Relaxed structures: Pm-3m ScPt(111) on P63/mmc Ta2AlC(0001)

4 cells of ScPt(111) on 9 of Ta2AlC(0001), with [01-1] along [11-20]; the film is strained by −0.9% and −0.9% in the plane and +0.9% along its normal. The learned potential PET-MAD placed the film on the substrate, for up to three pairs of terminations. DFT then relaxed up to 6 Å on each side of the interface, with the rest of the substrate held and the rest of the film rigid, and the same atoms of each slab alone.

The interface (18 Al, 18 C, 28 Pt, 28 Sc and 36 Ta atoms), relaxed in r2SCAN+rVV10:
128
Lattice="9.2035 0 0 -4.6018 7.9705 0 0 0 40.32" pbc="T T F"
Al 0 1.766 7.268
Al 3.068 1.766 7.268
Al 6.136 1.766 7.268
Al -1.534 4.423 7.268
Al 1.534 4.423 7.268
Al 4.602 4.423 7.268
Al -3.068 7.08 7.268
Al 0 7.08 7.268
Al 3.068 7.08 7.268
Ta 1.532 0.887 9.493
Ta 4.6 0.887 9.493
Ta 7.668 0.887 9.493
Ta -0.002 3.543 9.493
Ta 3.066 3.543 9.493
Ta 6.134 3.543 9.493
Ta -1.535 6.2 9.493
Ta 1.532 6.2 9.493
Ta 4.6 6.2 9.493
C 0.001 0 10.745
C 3.069 0 10.745
C 6.136 0 10.745
C -1.533 2.657 10.745
C 1.535 2.657 10.745
C 4.603 2.657 10.745
C -3.067 5.314 10.745
C 0.001 5.314 10.745
C 3.069 5.314 10.745
Ta 0 1.771 12.013
Ta 3.068 1.771 12.013
Ta 6.136 1.771 12.013
Ta -1.534 4.428 12.013
Ta 1.534 4.428 12.013
Ta 4.602 4.428 12.013
Ta -3.068 7.085 12.013
Ta 0 7.085 12.013
Ta 3.068 7.085 12.013
Al 1.534 0.886 14.232
Al 4.602 0.886 14.232
Al 7.67 0.886 14.232
Al 0 3.542 14.232
Al 3.068 3.542 14.232
Al 6.136 3.542 14.232
Al -1.534 6.199 14.232
Al 1.534 6.199 14.232
Al 4.602 6.199 14.232
Ta -0.039 1.764 16.428
Ta 3.085 1.761 16.426
Ta 1.52 4.465 16.428
Ta 6.125 1.76 16.495
Ta -1.544 4.434 16.474
Ta 4.59 4.43 16.477
Ta -3.076 7.094 16.477
Ta 0.004 7.099 16.495
Ta 3.044 7.099 16.51
C 1.533 2.657 17.582
C 3.076 0.009 17.744
C 9.19 0.009 17.741
C 4.598 2.645 17.744
C 7.665 2.65 17.739
C 0.003 5.32 17.739
C 3.053 5.32 17.74
C 6.127 5.318 17.733
C 6.133 0.001 17.809
Ta 1.536 0.941 18.886
Ta 0.053 3.511 18.89
Ta 3.02 3.512 18.886
Ta 6.141 3.556 18.952
Ta -1.543 6.187 18.951
Ta 4.618 6.189 18.956
Ta 4.607 0.884 19.054
Ta 7.686 0.897 19.064
Ta 1.533 6.177 19.062
Pt 4.132 4.149 21.088
Pt -1.082 4.16 21.079
Pt -3.065 7.628 21.088
Pt 1.57 7.937 21.169
Sc 1.531 2.655 21.594
Sc 6.129 2.559 21.829
Sc -0.695 6.685 21.833
Sc 3.792 6.664 21.849
Pt 3.791 1.348 22.843
Pt -0.714 1.352 22.841
Pt 1.536 5.249 22.842
Pt -3.063 5.306 22.973
Sc 1.537 0.008 23.775
Sc -0.757 3.973 23.766
Sc 3.826 3.97 23.774
Sc 1.545 7.957 23.848
Pt 1.526 2.657 24.552
Pt 6.135 2.641 24.717
Pt -0.761 6.64 24.721
Pt 3.837 6.635 24.738
Sc -0.746 1.336 25.637
Sc 3.812 1.336 25.633
Sc 1.533 5.282 25.637
Sc -3.059 5.301 25.665
Pt -0.764 3.977 26.617
Pt 3.838 3.977 26.617
Pt -3.065 7.962 26.617
Pt 1.537 7.962 26.617
Sc 1.537 2.648 27.574
Sc 6.139 2.648 27.574
Sc -0.764 6.634 27.574
Sc 3.838 6.634 27.574
Pt 3.838 1.32 28.54
Pt 8.44 1.32 28.54
Pt 1.537 5.305 28.54
Pt 6.139 5.305 28.54
Sc -0.761 3.978 29.429
Sc 3.841 3.978 29.429
Sc -3.062 7.963 29.429
Sc 1.54 7.963 29.429
Pt 1.54 2.649 30.426
Pt 6.142 2.649 30.426
Pt -0.76 6.634 30.426
Pt 3.841 6.634 30.426
Sc -0.76 1.321 31.365
Sc 3.842 1.321 31.365
Sc -3.061 5.306 31.365
Sc 1.541 5.306 31.365
Pt -0.76 3.975 32.212
Pt 3.841 3.975 32.212
Pt -3.061 7.96 32.212
Pt 1.54 7.96 32.212
Sc 1.54 2.649 33.14
Sc 6.141 2.649 33.14
Sc -0.761 6.635 33.14
Sc 3.84 6.635 33.14

The strained slab of Pm-3m ScPt(111) alone (28 Pt and 28 Sc atoms), relaxed in r2SCAN+rVV10:
56
Lattice="9.2035 0 0 -4.6018 7.9705 0 0 0 25.6" pbc="T T F"
Pt -0.764 3.975 6.873
Pt 3.837 3.974 6.873
Pt -3.066 7.959 6.873
Pt 1.536 7.96 6.873
Sc 1.531 2.649 7.336
Sc 6.132 2.65 7.336
Sc -0.77 6.635 7.336
Sc 3.831 6.635 7.336
Pt 3.828 1.323 8.496
Pt 8.43 1.323 8.496
Pt 1.527 5.308 8.496
Pt 6.129 5.308 8.496
Sc -0.776 3.981 9.368
Sc 3.826 3.981 9.368
Sc -3.077 7.966 9.368
Sc 1.525 7.966 9.368
Pt 1.515 2.658 10.3
Pt 6.117 2.658 10.3
Pt -0.786 6.644 10.3
Pt 3.816 6.644 10.3
Sc 3.823 1.326 11.239
Sc 8.425 1.326 11.239
Sc 1.522 5.311 11.239
Sc 6.124 5.311 11.239
Pt -0.779 3.983 12.21
Pt 3.823 3.983 12.21
Pt -3.079 7.969 12.21
Pt 1.522 7.969 12.21
Sc 1.522 2.655 13.166
Sc 6.124 2.655 13.166
Sc -0.779 6.64 13.166
Sc 3.823 6.64 13.166
Pt 3.824 1.327 14.132
Pt 8.425 1.327 14.132
Pt 1.523 5.312 14.132
Pt 6.125 5.312 14.132
Sc -0.776 3.984 15.022
Sc 3.826 3.984 15.022
Sc -3.076 7.97 15.022
Sc 1.525 7.97 15.022
Pt 1.526 2.656 16.018
Pt 6.128 2.656 16.018
Pt -0.775 6.641 16.018
Pt 3.827 6.641 16.018
Sc 3.827 1.328 16.958
Sc 8.429 1.328 16.958
Sc 1.526 5.313 16.958
Sc 6.128 5.313 16.958
Pt -0.775 3.981 17.804
Pt 3.827 3.981 17.804
Pt -3.076 7.967 17.804
Pt 1.526 7.967 17.804
Sc 1.525 2.656 18.732
Sc 6.127 2.656 18.732
Sc -0.776 6.641 18.732
Sc 3.826 6.641 18.732

The interface (18 Al, 18 C, 28 Pt, 28 Sc and 36 Ta atoms), relaxed in r2SCAN+rVV10:
128
Lattice="9.2035 0 0 -4.6018 7.9705 0 0 0 40.32" pbc="T T F"
Ta 0.004 1.773 7.358
Ta 3.072 1.773 7.358
Ta 6.14 1.773 7.358
Ta -1.53 4.43 7.358
Ta 1.538 4.43 7.358
Ta 4.606 4.43 7.358
Ta -3.063 7.086 7.358
Ta 0.004 7.086 7.358
Ta 3.072 7.086 7.358
C 0.005 0 8.64
C 3.073 0 8.64
C 6.141 0 8.64
C -1.528 2.657 8.64
C 1.539 2.657 8.64
C 4.607 2.657 8.64
C -3.062 5.314 8.64
C 0.005 5.314 8.64
C 3.073 5.314 8.64
Ta 1.538 0.886 9.901
Ta 4.606 0.886 9.901
Ta 7.673 0.886 9.901
Ta 0.004 3.543 9.901
Ta 3.072 3.543 9.901
Ta 6.139 3.543 9.901
Ta -1.53 6.2 9.901
Ta 1.538 6.2 9.901
Ta 4.606 6.2 9.901
Al 0 1.771 12.108
Al 3.068 1.771 12.108
Al 6.136 1.771 12.108
Al -1.534 4.428 12.108
Al 1.534 4.428 12.108
Al 4.602 4.428 12.108
Al -3.068 7.085 12.108
Al 0 7.085 12.108
Al 3.068 7.085 12.108
Ta 1.548 0.881 14.336
Ta 4.614 0.885 14.339
Ta 7.681 0.879 14.333
Ta 0.012 3.535 14.331
Ta 3.082 3.534 14.341
Ta 6.143 3.532 14.339
Ta -1.521 6.192 14.337
Ta 1.547 6.192 14.331
Ta 4.613 6.189 14.336
C 3.065 0.005 15.59
C 6.142 0.006 15.59
C 1.54 2.647 15.589
C 7.667 2.648 15.59
C 4.603 2.656 15.609
C 0.003 5.311 15.592
C 3.079 5.314 15.59
C 6.13 5.313 15.59
C -4.601 7.969 15.592
Ta -0.005 1.774 16.826
Ta -1.557 4.42 16.821
Ta 1.547 4.42 16.818
Ta -3.076 7.089 16.828
Ta -0.005 7.108 16.821
Ta 3.063 7.087 16.827
Ta 3.059 1.772 16.857
Ta 6.132 1.773 16.856
Ta 4.597 4.434 16.857
Al 0.002 3.678 18.991
Al -1.412 6.126 18.99
Al 1.412 6.124 18.991
Al 1.474 0.861 19.095
Al 7.724 0.853 19.094
Al 4.594 6.259 19.095
Al 4.61 0.902 19.151
Al 3.1 3.526 19.163
Al 6.118 3.522 19.154
Pt -0.006 2.239 20.912
Pt 2.66 6.844 20.91
Pt -2.684 6.856 20.887
Pt 4.611 2.636 21.046
Sc -0.015 5.312 21.578
Sc 2.367 1.37 21.808
Sc 6.829 1.36 21.817
Sc 4.593 5.217 21.805
Pt -2.281 3.989 22.797
Pt 2.269 3.993 22.8
Pt -0.008 7.935 22.797
Pt 4.592 7.966 22.812
Sc -0.009 2.658 23.646
Sc -2.306 6.632 23.625
Sc 2.285 6.634 23.643
Sc 4.592 2.651 23.776
Pt -0.018 5.314 24.399
Pt 2.27 1.316 24.618
Pt 6.895 1.323 24.638
Pt 4.582 5.328 24.616
Sc -2.279 4.001 25.547
Sc -0.012 7.925 25.547
Sc 2.249 4.003 25.557
Sc 4.593 7.963 25.556
Pt -0.01 2.65 26.52
Pt 4.592 2.65 26.52
Pt -2.311 6.635 26.52
Pt 2.291 6.635 26.52
Sc 2.291 1.321 27.476
Sc 6.893 1.321 27.476
Sc -0.01 5.307 27.476
Sc 4.592 5.307 27.476
Pt 2.292 3.978 28.442
Pt 6.893 3.978 28.442
Pt -0.009 7.964 28.442
Pt 4.593 7.964 28.442
Sc -0.007 2.651 29.332
Sc 4.595 2.651 29.332
Sc -2.308 6.636 29.332
Sc 2.294 6.636 29.332
Pt 2.295 1.322 30.328
Pt 6.897 1.322 30.328
Pt -0.006 5.307 30.328
Pt 4.596 5.307 30.328
Sc 2.295 3.979 31.268
Sc 6.897 3.979 31.268
Sc -0.005 7.965 31.268
Sc 4.596 7.965 31.268
Pt -0.006 2.648 32.114
Pt 4.596 2.648 32.114
Pt -2.307 6.633 32.114
Pt 2.295 6.633 32.114
Sc 2.294 1.322 33.042
Sc 6.896 1.322 33.042
Sc -0.007 5.308 33.042
Sc 4.595 5.308 33.042

The interface (18 Al, 18 C, 28 Pt, 28 Sc and 36 Ta atoms), relaxed in r2SCAN+rVV10:
128
Lattice="9.2035 0 0 -4.6018 7.9705 0 0 0 40.32" pbc="T T F"
Al 0 1.766 7.216
Al 3.068 1.766 7.216
Al 6.136 1.766 7.216
Al -1.534 4.423 7.216
Al 1.534 4.423 7.216
Al 4.602 4.423 7.216
Al -3.068 7.08 7.216
Al 0 7.08 7.216
Al 3.068 7.08 7.216
Ta 1.532 0.887 9.441
Ta 4.6 0.887 9.441
Ta 7.668 0.887 9.441
Ta -0.002 3.543 9.441
Ta 3.066 3.543 9.441
Ta 6.134 3.543 9.441
Ta -1.535 6.2 9.441
Ta 1.532 6.2 9.441
Ta 4.6 6.2 9.441
C 0.001 0 10.693
C 3.069 0 10.693
C 6.136 0 10.693
C -1.533 2.657 10.693
C 1.535 2.657 10.693
C 4.603 2.657 10.693
C -3.067 5.314 10.693
C 0.001 5.314 10.693
C 3.069 5.314 10.693
Ta 0 1.771 11.961
Ta 3.068 1.771 11.961
Ta 6.136 1.771 11.961
Ta -1.534 4.428 11.961
Ta 1.534 4.428 11.961
Ta 4.602 4.428 11.961
Ta -3.068 7.085 11.961
Ta 0 7.085 11.961
Ta 3.068 7.085 11.961
Al 1.534 0.886 14.18
Al 4.602 0.886 14.18
Al 7.67 0.886 14.18
Al 0 3.542 14.18
Al 3.068 3.542 14.18
Al 6.136 3.542 14.18
Al -1.534 6.199 14.18
Al 1.534 6.199 14.18
Al 4.602 6.199 14.18
Ta -0.016 1.806 16.426
Ta 3.046 1.777 16.44
Ta 6.124 1.775 16.441
Ta -1.522 4.417 16.428
Ta 1.489 4.416 16.418
Ta 4.59 4.409 16.376
Ta -3.06 7.102 16.382
Ta -0.016 7.089 16.444
Ta 3.037 7.102 16.378
C -0.006 0.019 17.63
C -3.064 5.31 17.625
C 3.037 5.302 17.615
C 3.078 0.009 17.693
C 6.115 0.011 17.682
C 4.597 2.636 17.684
C -1.535 2.663 17.727
C 1.52 2.658 17.725
C -0.011 5.306 17.724
Ta 4.588 6.19 18.733
Ta 1.524 0.85 18.919
Ta 7.68 0.856 18.902
Ta 3.088 3.56 18.893
Ta 6.117 3.568 18.911
Ta -1.57 6.195 18.924
Ta 1.558 6.2 18.889
Ta 4.612 0.879 19.016
Ta 0.007 3.538 19.061
Pt 0.021 1.014 21.235
Pt -2.117 4.786 21.241
Pt 2.316 4.876 21.205
Sc 2.554 2.119 21.381
Sc 6.722 2.099 21.374
Sc 0.054 6.446 21.382
Sc 4.75 6.218 21.49
Pt 4.647 0.899 22.547
Sc 0.063 3.544 22.715
Sc 2.471 7.478 23.014
Sc 4.64 3.663 23.066
Sc -2.318 7.521 23.088
Pt 2.381 2.222 24.142
Pt 6.918 2.207 24.122
Pt 0.062 6.276 24.136
Pt 4.656 6.217 24.24
Sc 0.038 0.963 24.836
Sc -2.192 4.86 24.806
Sc 2.295 4.873 24.839
Sc 4.653 0.916 25.126
Pt 0.055 3.559 25.781
Pt 4.663 3.62 25.924
Pt -2.29 7.516 25.931
Pt 2.414 7.514 25.895
Sc 2.332 2.244 26.885
Sc 6.934 2.244 26.885
Sc 0.031 6.23 26.885
Sc 4.633 6.23 26.885
Pt 0.031 0.916 27.842
Pt 4.633 0.916 27.842
Pt -2.27 4.901 27.842
Pt 2.332 4.901 27.842
Sc 0.032 3.57 28.769
Sc 4.634 3.57 28.769
Sc -2.269 7.555 28.769
Sc 2.333 7.555 28.769
Pt 2.331 2.241 29.785
Pt 6.933 2.241 29.785
Pt 0.03 6.226 29.785
Pt 4.632 6.226 29.785
Sc 0.033 0.911 30.668
Sc 4.635 0.911 30.668
Sc -2.268 4.896 30.668
Sc 2.334 4.896 30.668
Pt 0.033 3.566 31.496
Pt 4.635 3.566 31.496
Pt -2.268 7.551 31.496
Pt 2.334 7.551 31.496
Sc 2.336 2.238 32.718
Sc 6.938 2.238 32.718
Sc 0.035 6.223 32.718
Sc 4.637 6.223 32.718
Pt 0.037 0.91 33.173
Pt 4.638 0.91 33.173
Pt -2.264 4.896 33.173
Pt 2.338 4.896 33.173

The strained slab of Pm-3m ScPt(111) alone (28 Pt and 28 Sc atoms), relaxed in r2SCAN+rVV10:
56
Lattice="9.2035 0 0 -4.6018 7.9705 0 0 0 25.6" pbc="T T F"
Sc 2.382 2.189 6.816
Sc 6.983 2.189 6.816
Sc 0.081 6.175 6.816
Sc 4.682 6.175 6.816
Pt 0.075 0.864 7.774
Pt 4.677 0.864 7.774
Pt -2.225 4.849 7.774
Pt 2.376 4.849 7.774
Sc 0.065 3.526 8.614
Sc 4.667 3.526 8.614
Sc -2.236 7.512 8.614
Sc 2.366 7.512 8.614
Pt 2.358 2.203 9.521
Pt 6.96 2.203 9.521
Pt 0.057 6.188 9.52
Pt 4.659 6.188 9.52
Sc 0.046 0.881 10.544
Sc 4.647 0.881 10.544
Sc -2.255 4.867 10.544
Sc 2.347 4.867 10.544
Pt 0.052 3.535 11.438
Pt 4.654 3.535 11.438
Pt -2.249 7.52 11.438
Pt 2.353 7.52 11.438
Sc 2.327 2.221 12.444
Sc 6.929 2.221 12.444
Sc 0.026 6.206 12.444
Sc 4.628 6.206 12.444
Pt 0.026 0.893 13.4
Pt 4.628 0.893 13.4
Pt -2.275 4.878 13.4
Pt 2.327 4.878 13.4
Sc 0.027 3.547 14.328
Sc 4.629 3.547 14.328
Sc -2.273 7.532 14.328
Sc 2.328 7.532 14.328
Pt 2.326 2.217 15.344
Pt 6.928 2.217 15.344
Pt 0.026 6.203 15.344
Pt 4.627 6.203 15.344
Sc 0.028 0.888 16.226
Sc 4.63 0.888 16.226
Sc -2.273 4.873 16.226
Sc 2.329 4.873 16.226
Pt 0.028 3.543 17.055
Pt 4.63 3.543 17.055
Pt -2.272 7.528 17.055
Pt 2.329 7.528 17.055
Sc 2.331 2.215 18.277
Sc 6.933 2.215 18.277
Sc 0.03 6.2 18.277
Sc 4.632 6.2 18.277
Pt 0.032 0.887 18.731
Pt 4.633 0.887 18.731
Pt -2.269 4.873 18.731
Pt 2.333 4.873 18.731
